Relaxed structures: amorphous SiO2/HfO2 with an oxide layer of 50% Na and 50% W

Each slab has the added oxide between SiO2 below and HfO2 above. Learned potentials melted, quenched and relaxed it. DFT then relaxed only its middle, for up to 12 steps.

A slab (Hf24Na4O110Si24W4), relaxed in r2SCAN:
166
Lattice="10.5 0 0 0 10.5 0 0 0 30" pbc="T T F"
O 3.003 5.303 5.475
O 2.218 7.992 5.508
O 0.328 6.162 5.708
O 0.389 10.054 5.745
O 3.007 0.001 6.037
O 3.948 2.685 6.028
Si 1.937 6.441 6.013
O 8.006 0.011 6.166
O 9.13 8.247 6.234
Si 4.059 4.326 6.321
O 5.602 4.932 6.255
Si 1.809 9.397 6.27
O 8.254 5.712 6.472
Si 9.46 9.825 6.529
Si 9.542 6.713 6.586
Si 3.913 1.186 6.747
O 5.473 0.71 6.903
Si 6.841 5.403 7.252
Si 6.946 0.243 7.409
O 2.064 6.485 7.638
O 3.537 4.511 7.801
O 1.465 8.93 7.833
O 9.767 10.467 8.019
O 6.519 6.773 8.075
O 10.076 6.903 8.112
O 3.166 1.264 8.193
O 7.048 4.171 8.307
O 6.835 9.361 8.279
O 7.665 1.368 8.36
Si 1.074 7.456 8.473
Si 9.141 1.09 9.035
Si 6.793 7.977 9.134
O 10.055 2.446 9.271
Si 3.455 4.207 9.348
Si 3.045 0.541 9.612
O 2.076 3.4 9.615
O 4.845 3.446 9.622
O 3.566 9.508 9.663
Si 6.394 3.842 9.754
O 1.172 7.286 10.066
O 8.076 7.747 10.11
Si 0.571 3.322 10.218
O 3.483 5.55 10.229
O 5.593 8.051 10.214
O 1.581 0.574 10.326
O 8.927 0.393 10.466
O 0.05 4.838 10.478
O 4.022 1.368 10.585
O 6.502 5.214 10.608
O 7.054 2.691 10.693
Si 4.367 8.81 10.899
Si 0.578 6.229 11.171
O 0.748 2.627 11.703
Si 3.401 6.146 11.733
O 3.478 7.745 11.693
Si 8.371 7.653 11.722
Si 1.287 1.079 11.856
O 9.825 6.932 11.896
O 4.77 9.906 12.035
Si 8.955 0.175 12.075
Si 4.235 0.934 12.116
Si 6.335 5.414 12.203
O 1.837 5.83 12.173
Si 6.859 2.469 12.308
O 8.404 9.164 12.334
O 0.047 0.269 12.47
O 4.726 5.594 12.548
O 7.248 6.731 12.517
O 2.689 1.03 12.734
O 8.025 1.394 12.706
O 5.38 1.889 12.715
O 6.873 4.016 12.927
Na 0.497 3.787 14.135
O 9.778 5.562 14.747
O 9.526 0.067 14.827
O 2.782 6.71 15.117
O 6.244 9.661 15.32
O 6.186 1.959 15.425
O 2.463 3.998 15.412
O 10.047 2.53 15.84
Na 6.277 4.068 16.121
O 9.097 7.829 16.105
W 9.783 0.868 16.314
W 2.717 5.494 16.305
W 6.14 0.515 16.388
W 9.539 6.184 16.351
Na 2.619 1.862 16.541
Na 6.615 7.714 16.635
O 4.473 5.309 16.832
O 7.971 5.377 16.843
O 0.896 0.233 16.873
O 4.398 0.352 16.918
O 0.856 5.649 16.925
O 8.007 0.384 16.981
O 2.641 3.995 18.538
O 2.74 6.462 18.506
O 6.228 9.257 18.518
O 6.204 1.236 18.558
O 9.7 1.28 18.614
O 6.21 3.961 18.586
O 9.647 6.519 18.575
O 2.688 9.232 18.646
O 9.7 4.032 18.706
O 6.204 6.492 18.698
O 9.68 9.285 18.702
O 2.674 1.241 18.759
Hf 4.505 5.166 18.943
Hf 0.923 5.128 19.023
Hf 7.909 5.133 18.998
Hf 0.98 10.391 18.983
Hf 4.359 10.416 18.969
Hf 7.971 10.397 19.053
Hf 6.181 2.555 20.142
Hf 2.707 7.796 20.114
Hf 2.69 2.603 20.196
Hf 9.699 2.58 20.18
Hf 6.184 7.843 20.172
Hf 9.69 7.835 20.161
O 4.443 3.683 20.369
O 7.912 3.657 20.43
O 0.96 8.893 20.42
O 4.456 8.919 20.39
O 0.959 3.676 20.467
O 7.918 8.915 20.46
O 0.897 1.151 20.632
O 4.487 1.161 20.617
O 7.933 1.162 20.623
O 0.952 6.402 20.579
O 4.41 6.405 20.598
O 7.978 6.399 20.616
O 2.691 2.305 22.305
O 6.188 2.306 22.301
O 9.689 2.308 22.302
O 2.691 7.553 22.288
O 6.195 7.556 22.288
O 9.698 7.553 22.286
O 2.695 5.024 22.488
O 6.193 5.027 22.48
O 9.693 5.026 22.486
O 2.693 10.278 22.492
O 6.192 10.28 22.496
O 9.694 10.28 22.49
Hf 0.943 0.894 22.784
Hf 4.442 0.895 22.788
Hf 7.944 0.895 22.785
Hf 0.945 6.141 22.768
Hf 4.443 6.143 22.767
Hf 7.944 6.144 22.766
Hf 2.693 3.559 23.887
Hf 6.192 3.562 23.882
Hf 9.691 3.56 23.884
Hf 2.693 8.802 23.876
Hf 6.194 8.804 23.878
Hf 9.695 8.803 23.874
O 0.943 7.505 24.244
O 4.447 7.51 24.239
O 7.946 7.511 24.239
O 0.939 2.26 24.259
O 4.444 2.263 24.262
O 7.941 2.265 24.258
O 0.943 4.703 24.302
O 4.444 4.708 24.302
O 7.94 4.709 24.3
O 0.943 9.947 24.306
O 4.44 9.951 24.311
O 7.946 9.951 24.306

A slab (Hf24Na4O110Si24W4), relaxed in r2SCAN:
166
Lattice="10.5 0 0 0 10.5 0 0 0 29" pbc="T T F"
O 5.545 3.432 5.131
O 0.218 3.483 5.126
O 7.656 1.917 5.2
O 2.867 2.865 5.165
O 0.972 0.906 5.263
O 0.403 8.743 5.32
O 8.999 10.304 5.32
O 10.279 6.094 5.437
O 8.203 4.44 5.536
Si 1.363 2.436 5.653
Si 7.058 3.302 5.748
O 2.228 7.192 5.849
Si 0.024 10.211 5.841
Si 9.795 4.607 5.887
Si 4.264 2.882 6.011
Si 7.805 0.562 6.065
Si 0.621 7.326 6.06
O 6.435 10.212 6.061
O 4.045 9.175 6.31
O 4.459 1.349 6.54
Si 5.028 10.358 6.843
Si 3.308 7.849 6.858
O 4.31 6.599 7.148
O 1.403 2.57 7.275
O 6.815 3.069 7.319
O 4.238 3.925 7.268
O 10.083 4.404 7.498
O 0.079 10.281 7.479
O 8.265 0.832 7.61
O 0.199 7.421 7.645
O 2.075 5.135 7.68
Si 3.682 5.298 7.902
Si 1.043 3.939 8.075
O 2.537 8.238 8.247
O 5.268 10.115 8.422
Si 9.358 0.05 8.531
Si 6.59 3.178 8.948
Si 1.13 7.827 8.927
O 8.493 9.242 8.905
O 7.228 4.649 9.288
O 4.121 5.423 9.455
O 1.325 3.729 9.634
O 7.466 2.035 9.734
O 5.179 2.912 9.704
O 9.823 0.961 9.753
O 7.259 7.234 9.87
O 1.787 6.812 10.041
O 0.371 8.832 9.969
Si 5.009 9.741 9.979
O 4.093 8.453 10.336
Si 7.832 8.694 10.255
Si 8.813 1.964 10.541
Si 7.28 5.744 10.465
O 9.466 3.428 10.564
O 4.284 0.497 10.701
O 6.487 9.554 10.682
Si 0.516 3.564 10.996
Si 4.411 5.278 11.035
Si 2.858 7.609 11.033
O 5.977 5.471 11.375
O 8.63 5.751 11.355
W 4.63 2.146 11.547
O 8.885 8.887 11.469
O 0.943 2.169 11.699
O 3.878 3.921 11.727
Si 0.164 8.744 11.667
O 3.605 6.433 11.854
O 1.944 8.58 11.928
O 0.593 4.846 11.973
O 8.9 1.412 12.085
O 6.219 2.064 12.184
Si 9.854 5.838 12.388
Si 10.451 1.24 12.623
O 10.421 7.333 12.572
O 0.276 10.156 12.588
Na 7.356 10.19 12.882
O 3.68 1.73 12.988
Na 2.825 10.198 13.462
O 9.289 5.184 13.795
Na 2.857 3.855 13.959
O 0.155 1.876 14.065
O 6.318 8.613 14.378
O 1.063 5.114 15.255
W 9.889 5.044 15.54
Na 0.123 8.625 15.671
O 4.384 9.981 15.665
O 1.662 0.027 15.79
O 4.44 7.059 15.948
W 5.46 8.526 15.884
O 9.31 0.045 16.013
Hf 0.222 1.402 15.959
O 9.287 3.36 16.017
O 9.216 6.69 15.976
O 3.618 3.39 16.115
O 6.849 8.571 17.17
Hf 2.978 10.305 17.266
O 1.73 2.163 17.386
O 1.916 8.364 17.437
O 7.293 1.658 17.694
O 2.179 5.024 17.715
O 7.427 5.046 17.704
O 9.971 5.088 17.697
W 3.363 3.412 17.82
O 4.563 5.023 17.826
O 4.175 1.556 17.889
O 9.837 1.635 17.895
O 9.603 8.594 17.892
O 4.354 8.743 17.857
Hf 8.618 10.457 17.948
Hf 3.312 6.826 17.966
Hf 8.624 6.77 18.026
Hf 8.487 3.318 18.104
O 1.842 10.412 19.003
Hf 5.83 1.536 19.204
Hf 6.005 5.101 19.229
Hf 0.717 8.607 19.164
Hf 0.823 1.674 19.287
Hf 0.823 5.077 19.27
O 7.08 6.971 19.324
Hf 5.827 8.683 19.267
O 7.108 10.238 19.287
O 2.007 3.339 19.511
O 4.59 3.332 19.549
O 1.875 6.868 19.455
O 7.078 3.339 19.571
O 4.571 6.85 19.639
O 9.878 3.402 19.687
O 9.857 6.761 19.666
O 9.886 10.388 19.683
O 4.673 10.373 19.799
O 0.519 1.608 21.352
O 5.768 1.607 21.35
O 0.52 5.108 21.353
O 5.77 5.109 21.352
O 0.52 8.607 21.352
O 5.77 8.607 21.353
O 3.241 1.605 21.547
O 8.491 1.605 21.546
O 3.241 5.104 21.547
O 8.492 5.104 21.548
O 3.242 8.603 21.548
O 8.491 8.604 21.547
Hf 4.355 3.354 21.835
Hf 9.607 3.354 21.836
Hf 4.356 6.854 21.837
Hf 9.605 6.855 21.836
Hf 4.354 10.355 21.835
Hf 9.605 10.355 21.834
Hf 1.769 1.603 22.936
Hf 7.018 1.603 22.936
Hf 1.769 5.103 22.938
Hf 7.02 5.103 22.937
Hf 1.77 8.601 22.937
Hf 7.019 8.602 22.936
O 0.473 3.357 23.31
O 5.724 3.357 23.308
O 0.473 6.858 23.312
O 5.723 6.857 23.311
O 0.473 10.357 23.309
O 5.723 10.358 23.308
O 2.915 3.353 23.361
O 8.165 3.353 23.36
O 2.914 6.851 23.36
O 8.164 6.852 23.359
O 2.915 10.353 23.358
O 8.165 10.352 23.358

A slab (Hf24Na4O110Si24W4), relaxed in r2SCAN:
166
Lattice="10.5 0 0 0 10.5 0 0 0 29" pbc="T T F"
O 1.528 5.65 5.051
O 10.086 7.745 5.15
O 7.409 8.107 5.238
O 4.692 8.739 5.191
O 2.846 0.21 5.299
O 0.362 1.265 5.326
O 2.357 2.89 5.252
O 3.949 4.829 5.675
Si 0.961 7.053 5.732
O 2.122 8.178 5.67
O 8.904 10.155 5.719
Si 1.901 1.433 5.814
Si 2.369 4.428 5.805
Si 8.849 8.543 5.871
Si 3.306 9.261 5.898
O 8.444 2.309 5.951
O 6.804 4.389 5.964
Si 5.981 8.136 6.002
Si 9.491 1.085 6.171
Si 5.364 5.053 6.445
O 5.612 6.641 6.485
Si 8.04 3.655 6.774
O 9.398 4.539 7.026
O 0.579 6.617 7.249
O 1.598 4.3 7.261
O 6.166 9.104 7.309
O 1.927 1.31 7.447
O 5.535 1.688 7.438
O 8.875 8.168 7.445
O 3.611 9.394 7.497
O 9.86 1.13 7.758
Si 0.256 5.11 7.764
O 5.057 4.369 7.876
Na 7.309 0.49 7.986
Si 5.731 2.947 8.32
O 7.438 3.297 8.252
Si 4.966 9.235 8.388
Si 0.757 1.27 8.563
Si 8.95 8.102 9.009
O 4.951 7.837 9.239
O 0.142 5.13 9.38
O 8.083 6.838 9.526
O 5.256 10.366 9.517
O 0.494 2.458 9.552
O 10.433 8.012 9.621
O 8.227 9.459 9.573
O 0.996 10.499 9.602
O 5.327 2.827 9.9
O 2.548 7.926 10.049
Na 8.941 3.069 10.063
Si 4.047 7.697 10.577
Si 1.103 7.928 10.734
Si 0.176 5.212 11.009
Si 8.076 6.605 11.139
Si 0.553 0.138 11.157
Si 8.234 9.602 11.214
Si 5.289 10.297 11.158
Si 4.565 2.718 11.306
O 4.148 6.252 11.296
O 2.987 3.017 11.422
O 9.118 5.416 11.439
O 9.435 0.155 11.49
O 0.976 6.518 11.515
O 6.662 6.085 11.601
O 4.488 8.937 11.572
O 6.826 10.204 11.647
O 4.732 1.167 11.801
O 0.598 3.913 11.833
O 8.452 8.079 11.779
O 1 9.177 11.77
O 1.137 1.27 12.153
O 5.247 3.9 12.203
Si 5.289 5.509 12.185
Si 1.678 2.82 12.358
O 5.168 6.021 13.709
O 1.851 2.973 13.953
Na 10.489 0.539 14.138
O 8.104 0.629 14.053
O 8.089 4.697 14.152
O 7.691 7.524 14.678
W 6.253 6.648 15.094
O 9.918 2.868 15.385
W 8.549 4.069 15.684
W 7.891 0.853 15.755
O 7.291 2.614 15.824
O 5.265 7.766 15.899
Hf 1.519 3.023 15.988
O 9.491 0.056 16.246
O 6.49 10.392 16.23
O 6.658 5.301 16.299
Na 9.283 7.821 16.322
O 9.614 5.398 16.353
O 2.414 1.424 16.508
O 2.626 4.629 16.662
O 0.562 3.408 17.81
O 0.413 8.675 17.815
O 8.131 3.921 17.922
O 8.004 1.191 18.039
O 4.51 9.357 18.045
O 4.693 1.374 18.123
O 4.305 6.543 18.055
O 7.959 9.137 18.116
Hf 2.971 0.25 18.185
O 4.639 4.163 18.254
W 2.979 5.266 18.341
O 1.222 6.074 18.274
O 8.127 6.43 18.269
Hf 6.437 5.191 18.438
Hf 9.731 10.255 18.39
Hf 6.264 10.379 18.398
O 0.993 0.763 18.474
Hf 9.825 5.127 18.471
O 2.638 3.861 19.546
Hf 0.959 7.835 19.545
Hf 0.918 2.437 19.594
Hf 8.08 2.535 19.593
Hf 4.636 2.646 19.646
Hf 4.41 7.973 19.601
O 2.615 9.056 19.579
Hf 8.006 7.863 19.678
O 9.768 3.733 19.947
O 6.444 3.752 19.863
O 6.205 8.989 19.904
O 2.893 1.362 19.987
O 6.197 6.475 20.011
O 9.75 8.998 20.02
O 6.308 1.229 20.069
O 9.68 1.207 20.068
O 2.864 6.474 20.06
O 9.841 6.457 20.075
O 1.023 2.385 21.742
O 4.524 2.384 21.744
O 8.026 2.387 21.743
O 1.026 7.634 21.741
O 4.525 7.634 21.739
O 8.024 7.636 21.741
O 1.029 5.108 21.938
O 4.527 5.107 21.938
O 8.027 5.109 21.937
O 1.031 10.359 21.939
O 4.527 10.357 21.939
O 8.027 10.36 21.938
Hf 2.78 0.973 22.229
Hf 6.277 0.973 22.228
Hf 9.779 0.972 22.226
Hf 2.778 6.222 22.226
Hf 6.277 6.223 22.225
Hf 9.778 6.223 22.224
Hf 1.027 3.636 23.326
Hf 4.527 3.637 23.328
Hf 8.028 3.637 23.326
Hf 1.028 8.886 23.326
Hf 4.527 8.885 23.326
Hf 8.026 8.887 23.325
O 2.775 2.345 23.698
O 6.277 2.344 23.698
O 9.777 2.34 23.698
O 9.777 4.782 23.749
O 2.779 7.594 23.695
O 6.275 7.593 23.696
O 9.776 7.591 23.696
O 9.778 10.031 23.749
O 2.778 4.785 23.755
O 6.278 4.785 23.753
O 2.778 10.034 23.757
O 6.277 10.034 23.754

A slab (Hf24Na4O110Si24W4), relaxed in r2SCAN:
166
Lattice="10.5 0 0 0 10.5 0 0 0 30" pbc="T T F"
O 2.196 9.582 5.494
O 3.457 1.497 5.633
O 4.907 9.695 5.652
O 2.229 6.995 5.779
O 3.56 4.339 5.876
O 10.252 8.343 6.009
Si 3.481 10.419 6.064
Si 1.383 8.343 6.213
O 7.583 8.795 6.264
Si 2.72 5.62 6.543
Si 3.714 2.834 6.563
Si 6.082 9.27 6.729
O 9.355 0.16 6.849
O 10.402 2.577 6.774
O 1.267 4.969 6.863
Si 9.071 9.065 6.92
O 5.261 2.635 7.083
O 6.335 0.138 7.544
Si 0.986 3.529 7.537
Si 9.438 1.567 7.63
O 5.471 8.047 7.592
O 2.467 2.821 7.66
O 3.37 10.364 7.704
O 7.912 2.169 7.782
O 3.667 6.087 7.789
O 1.453 8.596 7.818
Si 6.341 1.71 7.899
O 9.073 8.654 8.508
Si 4.519 7.212 8.601
Si 2.511 9.425 8.722
O 0.241 3.894 8.911
O 10.253 1.353 9.023
O 9.43 6.233 9.249
O 3.45 8.221 9.312
O 6.3 1.519 9.567
O 5.474 6.407 9.639
Si 9.088 7.703 9.763
O 1.424 10.14 9.802
Si 10.293 5.019 9.945
Si 10.475 0.455 10.308
O 7.632 7.764 10.44
O 8.703 0.201 10.599
Si 7.138 0.857 10.833
O 0.968 5.83 10.757
Si 6.463 6.738 10.881
O 10.152 8.148 10.929
O 9.347 4.239 10.984
O 6.301 10.099 11.516
O 7.157 5.457 11.596
O 0.292 1.216 11.676
Si 0.436 6.964 11.823
O 7.149 2.075 11.911
O 5.583 7.515 11.964
Si 8.62 4.993 12.232
Na 8.577 9.294 12.439
O 9.674 6.218 12.593
Si 5.604 9.039 12.594
O 1.574 7.639 12.686
O 4.053 9.315 12.831
O 1.78 10.076 12.83
Si 1.097 0.993 13.095
O 2.03 2.327 13.276
Si 7.439 2.543 13.444
O 8.423 3.863 13.363
Si 2.628 8.756 13.442
Na 5.394 5.63 13.641
O 3.24 4.786 13.738
O 6.539 8.962 13.883
O 7.518 6.452 14.099
O 8.021 1.283 14.211
O 3.374 7.286 14.24
O 6.153 3.095 14.267
Si 2.645 3.375 14.334
O 0.166 0.93 14.398
O 9.071 8.864 14.561
O 2.43 9.326 15.032
O 3.818 2.65 15.159
W 2.515 5.987 15.227
W 7.692 7.819 15.152
O 1.64 4.151 15.38
Hf 9.116 0.302 15.513
O 0.991 6.734 15.466
Si 5.278 3.152 15.66
O 5.364 4.699 16.157
O 5.937 7.613 16.21
O 7.334 9.734 16.347
Na 10.182 4.045 16.513
O 8.508 7.049 16.55
O 0.213 9.824 16.588
W 1.943 10.041 16.611
O 4.445 10.145 16.572
O 5.645 2.178 16.882
O 3.297 6.116 16.853
O 2.142 1.279 16.989
O 9.059 1.557 17.026
W 5.777 9.269 17.27
Hf 5.372 6.108 17.628
Na 1.517 6.896 18.147
O 2.364 9.115 18.072
O 10.238 5.499 18.305
O 4.619 8.12 18.283
O 7.143 5.373 18.367
O 3.586 3.195 18.633
O 7.141 8.167 18.574
O 10.238 8.203 18.63
O 0.26 3.05 18.65
Hf 8.789 6.816 18.659
Hf 5.262 1.954 18.794
O 6.014 10.477 18.795
Hf 9.142 1.768 18.967
Hf 1.956 1.944 18.974
O 7.202 2.599 18.976
O 0.527 0.591 19.365
O 4.903 5.613 19.527
O 3.587 0.672 19.556
Hf 3.576 9.202 19.912
O 8.632 0.122 19.965
Hf 7.191 4.286 20.12
Hf 0.094 4.571 20.071
O 1.867 5.558 20.059
Hf 10.45 9.349 20.141
Hf 7.125 9.304 20.2
Hf 3.488 4.472 20.259
O 8.771 5.589 20.373
O 5.333 3.131 20.624
O 8.952 3.104 20.63
O 1.833 8.544 20.629
O 1.867 3.02 20.701
O 8.753 8.187 20.7
O 5.29 8.538 20.732
O 0.072 4.291 22.326
O 3.571 4.289 22.327
O 7.074 4.291 22.326
O 0.072 9.539 22.308
O 3.569 9.538 22.308
O 7.071 9.539 22.31
O 0.074 1.768 22.517
O 3.576 1.765 22.516
O 7.075 1.767 22.518
O 0.072 7.012 22.509
O 3.574 7.013 22.511
O 7.073 7.012 22.51
Hf 1.825 2.882 22.812
Hf 5.324 2.881 22.813
Hf 8.824 2.883 22.812
Hf 1.823 8.13 22.793
Hf 5.324 8.13 22.792
Hf 8.824 8.128 22.793
Hf 0.074 0.293 23.896
Hf 3.574 0.291 23.896
Hf 7.075 0.293 23.897
Hf 0.073 5.549 23.906
Hf 3.573 5.55 23.907
Hf 7.073 5.549 23.907
O 1.825 1.443 24.332
O 5.326 1.442 24.335
O 8.824 1.442 24.334
O 1.821 4.257 24.281
O 5.323 4.258 24.281
O 8.822 4.257 24.282
O 1.822 6.699 24.326
O 5.323 6.699 24.328
O 8.823 6.698 24.328
O 1.825 9.504 24.261
O 5.322 9.504 24.259
O 8.826 9.502 24.261

A slab (Hf24Na4O110Si24W4), relaxed in r2SCAN:
166
Lattice="10.5 0 0 0 10.5 0 0 0 30" pbc="T T F"
O 2.8 1.732 5.446
O 3.78 4.45 5.54
O 2.109 9.531 5.679
O 5.702 6.305 5.795
O 2.849 6.98 5.871
Si 3.501 2.99 6.229
Si 4.111 5.93 6.19
O 8.087 7.658 6.265
Si 2.239 0.499 6.377
Si 1.842 8.138 6.52
O 0.204 7.961 6.577
O 4.866 2.257 6.719
O 8.111 5.045 6.667
Si 7.133 6.383 6.667
O 0.777 1.049 6.804
O 9.102 10.183 6.782
Si 9.228 8.556 7.034
O 8.94 2.442 7.092
Si 9.775 1.052 7.391
O 2.535 3.349 7.493
O 3.264 0.193 7.658
Si 8.142 3.76 7.692
O 4.159 5.885 7.814
O 6.579 3.515 7.97
O 2.259 8.384 8.089
Si 5.511 2.351 8.193
O 6.653 6.576 8.209
O 4.837 8.443 8.223
O 8.918 8.432 8.625
Si 3.508 9.333 8.552
Si 5.133 6.892 8.658
O 6.283 1.079 8.839
O 9.939 0.973 9.011
Si 2.794 3.078 9.062
O 8.663 4.085 9.203
O 4.367 2.756 9.262
O 1.944 1.727 9.391
O 2.303 4.254 9.949
Na 2.129 6.311 9.874
Si 0.579 1.389 10.141
O 3.466 9.683 10.082
O 4.773 6.598 10.21
Si 8.599 8.709 10.215
Si 6.825 0.812 10.338
O 7.931 10.165 10.323
Si 7.762 3.785 10.522
O 6.357 4.566 10.531
O 0.974 0.022 10.918
O 7.494 2.21 10.854
O 7.562 7.658 10.922
Si 2.345 9.778 11.232
O 5.657 0.325 11.333
O 0.15 2.473 11.27
Si 5.337 5.528 11.322
O 0.107 6.23 11.341
O 9.833 8.653 11.271
O 1.917 8.212 11.438
O 8.602 4.309 11.765
O 4.164 4.701 12.023
Si 0.451 7.711 11.972
O 3.131 0.073 12.383
Si 9.66 5.362 12.367
O 6.071 6.331 12.518
Si 7.376 7.278 12.516
Si 4.645 0.606 12.559
O 4.73 2.197 12.8
Si 0.656 2.878 12.815
O 2.275 3.022 12.859
Si 3.781 3.49 13.008
O 8.684 6.479 13.068
O 0.139 4.425 13.212
Na 8.366 2.333 13.386
O 7.098 8.551 13.482
O 0.655 7.546 13.551
O 5.136 10.264 13.839
O 0.047 1.898 13.866
O 4.112 4.004 14.526
O 7.442 0.728 14.649
W 6.611 9.77 14.873
O 7.483 3.647 14.991
O 3.27 8.396 15.157
Hf 1.654 7.438 15.296
O 2.292 5.499 15.722
O 0.476 9.139 15.688
O 8.055 8.934 15.86
Na 0.552 2.129 15.987
W 3.616 4.352 16.28
O 5.576 9.911 16.43
O 9.284 0.657 16.698
O 2.895 2.835 16.673
W 7.432 3.877 16.696
O 5.407 4.541 16.814
O 8.122 5.584 16.831
W 9.602 9.354 16.768
O 5.196 7.103 16.946
Hf 3.959 8.527 17.041
O 6.413 2.238 17.27
O 2.055 7.594 17.338
O 8.893 3.046 17.41
O 9.539 7.757 17.656
O 3.392 5.074 18.195
Hf 5.643 0.831 18.352
O 3.858 10.139 18.416
O 10.363 10.043 18.491
Hf 5.324 5.995 18.618
Hf 9.264 1.387 18.697
O 7.027 4.724 18.729
O 0.055 5.433 18.706
O 7.381 10.44 18.704
Hf 8.6 6.294 18.814
Hf 1.912 6.287 18.976
O 0.438 2.349 19.147
O 6.803 7.377 19.192
O 3.941 7.484 19.218
O 5.471 2.186 19.827
O 8.567 2.64 20.124
Na 3.451 3.37 20.167
Hf 10.427 3.959 20.192
O 1.648 7.85 20.18
O 9.053 7.866 20.189
Hf 7.325 9.072 20.224
Hf 3.454 9.197 20.211
Hf 6.792 3.575 20.34
Hf 0.119 9.155 20.284
O 1.722 4.964 20.604
O 5.363 5.099 20.617
O 8.777 5.159 20.645
O 5.388 9.907 20.577
O 1.843 10.348 20.702
O 8.93 10.407 20.711
O 0.079 3.897 22.339
O 3.58 3.896 22.336
O 7.08 3.895 22.338
O 0.078 9.146 22.336
O 3.58 9.144 22.336
O 7.079 9.145 22.337
O 0.08 1.173 22.533
O 3.58 1.172 22.532
O 7.08 1.173 22.534
O 0.081 6.424 22.53
O 3.58 6.423 22.534
O 7.081 6.422 22.533
Hf 1.829 0.06 22.818
Hf 5.33 0.059 22.821
Hf 8.829 0.061 22.821
Hf 1.829 5.31 22.821
Hf 5.33 5.31 22.821
Hf 8.83 5.31 22.821
Hf 0.08 2.646 23.922
Hf 3.58 2.646 23.919
Hf 7.08 2.647 23.922
Hf 0.08 7.895 23.919
Hf 3.58 7.896 23.921
Hf 7.081 7.895 23.921
O 1.829 1.499 24.344
O 5.33 1.5 24.345
O 8.83 1.501 24.346
O 1.833 3.94 24.293
O 5.326 3.941 24.294
O 8.827 3.942 24.296
O 1.829 6.75 24.346
O 5.331 6.75 24.346
O 8.832 6.749 24.346
O 1.828 9.19 24.292
O 5.329 9.19 24.294
O 8.829 9.19 24.294
